Relaxed surfaces of Hf4NC3 (Pm-3m)

Miller indices refer to the conventional cell with roughly a = 4.6 Å. A slab's termination, or an adsorbate's site, needn't be the most stable one. Unless it was free, the lattice is the bulk crystal's, which may come from another functional.

A (100) slab (9 C, 12 Hf and 3 N atoms), relaxed in r2SCAN with the first 8 atoms held:
24
Lattice="4.612 0 0 0 4.612 0 0 0 26.5299" pbc="T T F"
N 0 0 12.112
Hf 2.306 0 12.112
Hf 0 2.306 12.112
C 2.306 2.306 12.112
Hf 0 0 14.418
C 2.306 0 14.418
C 0 2.306 14.418
Hf 2.306 2.306 14.418
C 2.306 2.306 7.436
N 0 0 7.565
Hf 2.306 0 7.599
Hf 0 2.306 7.599
Hf 0 0 9.844
C 2.306 0 9.772
C 0 2.306 9.772
Hf 2.306 2.306 9.841
N 0 0 16.747
Hf 2.306 0 16.697
Hf 0 2.306 16.697
C 2.306 2.306 16.752
Hf 0 0 18.935
Hf 2.306 2.306 18.948
C 2.306 0 19.009
C 0 2.306 19.009
